Relaxed surfaces of Ca2CrTc2O12 (C2/c)

Miller indices refer to the conventional cell with roughly a = 7.5 Å, b = 11.6 Å, c = 11.5 Å, beta = 110.0°. A slab's termination, or an adsorbate's site, needn't be the most stable one. Unless it was free, the lattice is the bulk crystal's, which may come from another functional.

A (110) slab (8 Ca, 4 Cr, 48 O and 8 Tc atoms), relaxed in r2SCAN with the first 32 atoms held:
68
Lattice="6.8973 0 0 2.1572 11.3323 0 0 0 29.0779" pbc="T T F"
Ca 2.83 4.808 11.822
O 5.286 4.381 12.024
Cr 6.281 3.053 12.242
O 2.663 9.105 12.198
O 1.242 0.646 12.257
O 0.87 3.575 12.643
Tc 2.78 1.296 12.734
O 3.901 0.007 12.843
O 1.392 6.489 12.835
Ca 8.379 10.936 13.333
O 5.715 2.022 13.433
O 5.608 6.681 13.543
O 7.348 8.848 14.003
O 3.368 5.237 14.224
O 2.786 2.089 14.251
Tc 8.258 7.438 14.29
Tc 4.906 5.738 14.788
O 3.48 11.087 14.826
O 2.898 7.939 14.854
O 5.816 4.328 15.074
O 7.556 6.495 15.535
O 7.449 11.154 15.645
Ca 4.785 2.24 15.745
O 7.106 1.837 16.235
O 4.875 6.687 16.242
Tc 1.329 0.548 16.344
O 5.396 9.601 16.434
O 2.867 1.197 16.821
Cr 6.883 10.123 16.836
O 3.603 4.071 16.88
O 7.878 8.795 17.054
Ca 3.437 8.368 17.256
O 1.256 4.724 7.106
O 0.85 2.394 8.549
O 6.695 9.621 8.506
Tc 1.082 4.109 8.655
O 6.689 4.924 9.464
O 2.51 4.418 9.57
O 3.21 9.304 9.656
O 3.007 0.082 9.933
Ca 0.721 0.415 9.879
Tc 6.359 10.171 10.052
O 8.171 7.647 10.419
O 7.807 10.867 10.734
Cr 2.749 8.241 10.807
O 6.374 2.214 10.868
O 3.786 6.915 11.004
O 5.798 8.905 11.051
Ca 6.12 6.557 11.188
O 3.271 2.416 11.55
O 2.996 10.76 17.528
Ca 7.044 6.619 17.89
O 7.366 4.271 18.027
O 2.481 6.261 18.074
O 6.79 10.962 18.21
O 5.356 2.309 18.344
Cr 3.517 4.934 18.27
O 4.993 5.529 18.659
Tc 6.805 3.005 19.026
O 1.103 1.762 19.145
Ca 3.389 1.428 19.199
O 3.057 3.872 19.422
O 3.757 8.758 19.508
O 6.475 8.252 19.614
Tc 5.184 9.067 20.423
O 5.416 10.782 20.529
O 6.469 3.555 20.572
O 5.011 8.452 21.972

A (11-1) slab (8 Ca, 4 Cr, 48 O and 8 Tc atoms), relaxed in r2SCAN with the first 38 atoms held:
68
Lattice="6.8973 0 0 -1.9522 11.2443 0 0 0 30.1619" pbc="T T F"
Ca 0.042 2.215 11.833
O 4.98 0.734 11.865
Ca 3.437 3.984 12.248
O 5.396 5.466 12.217
O 0.981 4.454 12.307
O 0.552 7.2 12.384
O 4.944 9.861 12.424
Cr -0.014 5.691 12.835
Tc 3.486 7.438 13.363
O 5.501 3.09 13.591
O 2.992 5.85 13.73
Ca 0.045 9.187 13.765
O 2.366 8.584 13.963
O 0.581 1.288 14.09
O 5.024 7.73 14.114
O 3.028 0.064 14.32
O 2.82 2.871 14.291
O -0.125 5.639 14.457
Tc 2.118 1.409 14.835
Tc 5.471 3.11 15.327
O -1.137 10.123 15.705
O 4.56 4.454 15.842
O 4.768 1.647 15.871
O 0.611 8.033 16.048
O 0.11 3.231 16.072
O 3.27 7.178 16.199
Ca 5.591 6.576 16.397
O 2.644 9.913 16.432
O 2.087 1.428 16.571
Tc 2.15 8.325 16.799
Cr -1.247 10.071 17.327
O 0.692 5.901 17.737
O 5.084 8.563 17.778
O 6.608 0.065 17.855
Ca 4.151 0.534 17.914
O 0.239 10.297 17.945
Ca 0.649 2.303 18.329
O 2.609 3.784 18.297
O 1.638 4.345 7.591
Tc 1.458 4.581 9.238
O 1.073 6.249 9.514
O 3.472 0.519 9.734
O 0.221 3.527 9.819
O 2.96 4.232 10.019
O -0.83 8.955 9.995
O 3.39 9.613 10.025
O 0.372 0.377 10.286
Ca 1.403 8.352 10.496
Tc 4.914 10.015 10.703
Cr 3.449 0.506 11.311
O 3.468 7.542 11.654
O 2.467 1.779 11.83
O 0.925 10.229 11.8
O 5.121 2.739 18.332
O 4.711 5.533 18.362
O 2.168 8.221 18.508
Cr 4.139 4.012 18.851
Tc 0.721 5.748 19.459
Ca 4.232 7.411 19.666
O 0.319 4.141 19.876
O 4.628 0.286 20.143
O 2.246 6.15 20.137
O -0.432 6.807 20.167
O 0.469 0.991 20.343
O 4.116 4 20.428
O 4.563 9.514 20.648
Tc 4.178 11.182 20.924
O 5.95 0.174 22.571

A (111) slab (12 Ca, 6 Cr, 72 O and 12 Tc atoms), relaxed in r2SCAN with the first 34 atoms held:
102
Lattice="6.8973 0 0 -0.6307 14.4916 0 0 0 28.0786" pbc="T T F"
Ca 4.785 3.794 12.228
Ca 0.042 8.685 12.31
O 1.323 1.152 12.428
O 3.603 5.931 12.497
O 5.501 10.635 12.531
O 4.56 13.266 12.611
O 2.498 8.38 12.672
O 0.208 3.632 12.842
O 5.292 1.554 13.144
O 0.487 6.427 13.069
O 2.82 11.104 13.096
Cr 3.493 7.264 13.423
Tc 1.329 2.505 13.477
Tc 5.471 12.103 13.459
O 2.867 3.295 13.641
O 4.98 7.906 13.57
O 0.11 12.794 13.763
O 0.581 10.074 14.316
O 5.352 5.082 14.438
O 3.239 0.471 14.508
Tc -0.007 5.871 14.602
Tc 2.118 10.765 14.619
Cr 4.726 1.112 14.656
O 2.927 6.822 14.934
O 0.835 1.95 15.01
O 4.768 11.764 14.983
O 1.113 4.744 15.237
O 5.09 14.488 15.407
O 3.028 9.602 15.467
O 2.087 12.233 15.547
O 4.615 2.445 15.581
O -0.002 7.224 15.651
Ca 0.649 14.183 15.769
Ca 3.434 4.582 15.851
O 2.808 11.042 6.745
O 4.685 12.939 7.381
O 1.986 13.635 7.479
O 1.786 6.431 7.686
O 0.458 8.848 7.652
Tc 3.112 12.335 7.763
O 3.046 1.95 8.026
O 6.261 1.412 8.055
Ca -0.226 13.765 8.093
O 5.039 3.806 8.237
Ca 2.787 4.433 8.197
O 5.537 6.761 8.416
O 0.455 11.54 8.4
Tc 1.438 7.874 8.594
O 0.777 3.581 8.681
Cr 6.221 2.849 8.831
O 2.886 8.743 8.942
O 3.102 11.853 9.41
Tc 2.91 1.417 9.635
O 5.402 10.418 9.741
O 1.38 0.639 9.812
O 3.363 5.9 9.831
Cr -0.153 11.291 9.88
O 4.155 0.312 10.028
Tc 4.955 6.552 9.983
O 0.686 7.579 10.124
O 5.899 2.538 10.438
O 6.322 12.845 10.365
O 3.034 2.818 10.63
O 5.886 5.38 10.817
O 4.938 8.05 10.864
Ca 3.373 9.995 10.908
O 0.93 10.482 10.868
Ca 6.243 0.402 11.291
Ca 1.976 7.974 16.788
O 3.28 0.326 17.214
O -0.239 12.386 17.21
Ca 4.215 12.873 17.171
O 2.333 2.997 17.262
O 5.185 5.558 17.448
O 2.32 5.838 17.641
O 1.266 10.023 17.713
O 0.635 0.798 17.954
Tc 3.263 1.824 18.095
O 4.064 8.064 18.051
O 4.855 2.477 18.248
Cr 0.844 11.577 18.198
O -0.058 7.738 18.267
O 2.186 12.45 18.338
Tc 5.309 6.959 18.443
O 4.486 11.015 18.669
O 4.702 14.125 19.137
Cr 1.998 5.527 19.248
O 0.544 4.796 19.397
Tc 6.781 0.502 19.484
O 2.682 1.615 19.663
O 0.236 11.328 19.679
O 3.18 4.571 19.842
Ca 5.431 3.944 19.882
O 1.958 6.964 20.023
Ca 0.917 9.102 19.986
O 5.173 6.426 20.053
Tc 4.476 10.533 20.316
O 6.433 1.945 20.392
O 0.233 14.02 20.426
O 5.602 9.233 20.6
O 2.903 9.929 20.698
O 4.78 11.826 21.334

A (010) slab (8 Ca, 4 Cr, 48 O and 8 Tc atoms), relaxed in r2SCAN:
68
Lattice="7.5291 0 0 -3.5768 10.8376 0 0 0 25.726" pbc="T T F"
O -1.038 6.108 7.239
O -0.563 10.148 7.239
O 3.614 6.014 7.299
O 2.314 10.243 7.299
O -0.036 1.871 7.53
O 2.012 3.548 7.53
Tc 5.054 6.415 8.141
Tc 0.874 9.842 8.141
Ca 1.229 5.782 8.241
Ca -2.83 10.474 8.241
Cr 0.988 2.709 8.456
O -2.575 8.097 8.489
O 0.975 8.159 8.489
O 1.689 1.477 9.357
O 0.288 3.942 9.357
O 5.151 5.448 9.541
O 0.777 10.809 9.541
O 2.516 5.83 10.131
O 3.413 10.426 10.131
O 6.089 2.212 10.429
O 3.417 3.207 10.429
O -0.402 6.812 10.728
O -1.199 9.444 10.728
Tc 6.552 0.809 11.266
Tc 2.953 4.61 11.266
Ca 2.849 0.867 11.384
Ca -0.873 4.551 11.384
Cr -0.8 8.128 11.644
O 0.443 1.162 12.15
O 1.533 4.257 12.15
O 5.199 0.276 12.211
O 4.306 5.143 12.211
O -2.07 7.756 12.613
O 0.47 8.5 12.613
O 3.482 2.337 13.113
O 6.023 3.081 13.113
O -0.354 5.695 13.515
O -1.247 10.561 13.515
O 2.419 6.581 13.576
O 3.509 9.676 13.576
Cr 4.753 2.709 14.082
Ca 4.825 6.286 14.342
Ca 1.103 9.97 14.342
Tc 0.999 6.227 14.46
Tc -2.6 10.029 14.46
O 5.151 1.393 14.998
O 4.354 4.025 14.998
O 0.536 7.631 15.297
O -2.136 8.625 15.297
O 0.54 0.412 15.595
O 1.437 5.007 15.595
O 3.175 0.029 16.185
O -1.199 5.39 16.185
O 3.665 6.895 16.369
O 2.264 9.361 16.369
O 2.978 2.678 17.237
O 6.528 2.741 17.237
Cr 2.964 8.128 17.27
Ca 6.782 0.363 17.485
Ca 2.723 5.056 17.485
Tc 3.078 0.996 17.585
Tc -1.102 4.423 17.585
O 1.941 7.29 18.196
O 3.988 8.967 18.196
O 1.638 0.595 18.427
O 0.338 4.824 18.427
O 4.515 0.689 18.487
O 4.99 4.729 18.487

A (001) slab (4 Ca, 2 Cr, 24 O and 4 Tc atoms), relaxed in r2SCAN:
34
Lattice="6.8973 0 0 -2.7879 6.3088 0 0 0 25.0985" pbc="T T F"
O 5.497 1.922 6.993
O 2.777 1.695 7.349
O 4.07 4.301 7.427
Tc 4.184 2.611 7.798
Ca -1.349 6.221 8.256
O -0.279 4.187 8.71
O 0.526 1.695 9.361
O 4.386 2.411 9.486
Cr 0.427 3.261 9.869
O 2.816 0.102 10.221
O 1.924 3.802 10.182
O -0.493 3.349 11.269
O -2.415 5.784 11.269
Ca 3.922 3.349 11.59
Tc 1.897 0.175 11.655
O 4.516 1.073 12.19
O 1.825 1.825 12.17
O 2.49 4.799 12.928
O -0.201 5.55 12.909
Tc 5.206 0.14 13.444
Ca 0.392 3.275 13.508
O -0.168 0.84 13.829
O 4.807 3.274 13.829
O 4.286 0.212 14.878
O 2.391 2.822 14.917
Cr 3.887 3.363 15.23
O -0.071 4.212 15.613
O 3.788 4.928 15.737
O 4.593 2.436 16.388
Ca 5.663 0.402 16.842
Tc 0.131 4.012 17.3
O 0.244 2.322 17.671
O 1.538 4.928 17.749
O -1.183 4.702 18.106

A (111) slab (12 Ca, 6 Cr, 72 O and 12 Tc atoms), relaxed in r2SCAN with the first 56 atoms held:
102
Lattice="6.8973 0 0 -0.6307 14.4916 0 0 0 31.1145" pbc="T T F"
O 2.498 8.38 11.831
O 0.208 3.632 12.001
O 0.487 6.427 12.228
O 5.292 1.554 12.303
O 2.82 11.104 12.255
Tc 1.329 2.505 12.636
Cr 3.493 7.264 12.582
Tc 5.471 12.103 12.618
O 4.98 7.906 12.729
O 2.867 3.295 12.8
O 0.11 12.794 12.922
O 0.581 10.074 13.475
O 5.352 5.082 13.597
O 3.239 0.471 13.667
Cr 4.726 1.112 13.815
Tc -0.007 5.871 13.76
Tc 2.118 10.765 13.778
O 2.927 6.822 14.093
O 4.768 11.764 14.142
O 0.835 1.95 14.168
O 1.113 4.744 14.396
O 3.028 9.602 14.626
O 5.09 14.488 14.566
O 4.615 2.445 14.74
O 2.087 12.233 14.706
O -0.002 7.224 14.81
Ca 0.649 14.183 14.928
Ca 3.434 4.582 15.01
Ca 1.997 7.982 16.105
Ca 4.151 12.873 16.187
O 5.433 5.341 16.305
O 3.344 0.332 16.408
O 0.815 10.12 16.374
O 2.403 2.963 16.488
O -0.29 12.569 16.549
O 4.318 7.821 16.719
O 4.596 10.615 16.946
O 0.663 0.8 16.973
O 2.504 5.742 17.021
Tc 3.313 1.799 17.336
Cr 0.705 11.452 17.3
Tc 5.438 6.694 17.354
O 2.192 12.094 17.447
O 0.079 7.483 17.518
O 4.85 2.49 17.64
O 4.69 14.262 18.193
O 2.564 9.27 18.315
O 0.451 4.659 18.385
Tc 6.858 0.462 18.496
Cr 1.938 5.301 18.533
Tc 4.102 10.059 18.478
O 0.139 11.01 18.811
O 2.611 1.461 18.86
O 4.944 6.138 18.887
O 5.223 8.932 19.114
O 2.933 4.184 19.284
O 3.422 2.139 7.253
O 5.796 6.8 7.525
O 0.566 11.525 7.743
O 3.285 6.501 8.574
Tc 3.255 1.535 8.805
O 1.723 0.756 8.933
Tc 4.928 6.58 8.943
O 5.376 10.55 9.027
O 4.595 0.482 9.145
Cr -0.003 11.169 9.163
O 5.489 5.12 9.701
O 3.338 2.846 9.926
O 1.074 10.078 9.935
O 5.183 7.983 9.99
O -0.111 12.561 10.075
Ca 6.623 0.095 10.236
Ca 3.509 9.858 10.262
Ca 4.749 3.869 11.495
Ca 0.044 8.702 11.486
O 1.37 1.174 11.57
O 3.572 5.931 11.665
O 5.478 10.604 11.745
O 4.568 13.254 11.739
O -0.047 1.961 19.369
O 1.859 6.633 19.449
O 0.233 13.802 19.375
O 4.061 11.391 19.544
Ca 5.387 3.863 19.629
Ca 0.682 8.695 19.62
Ca 1.922 2.706 20.852
Ca 5.705 12.469 20.878
O 5.542 0.003 21.04
O 0.248 4.581 21.124
O 4.357 2.487 21.179
O 2.093 9.718 21.188
O -0.058 7.445 21.413
Cr 5.434 1.395 21.951
O 0.836 12.082 21.97
O 0.055 2.015 22.088
Tc 0.503 5.985 22.172
O 3.708 11.808 22.182
Tc 2.176 11.03 22.309
O 2.146 6.064 22.54
O 4.865 1.039 23.371
O 6.533 5.765 23.59
O 2.009 10.426 23.861
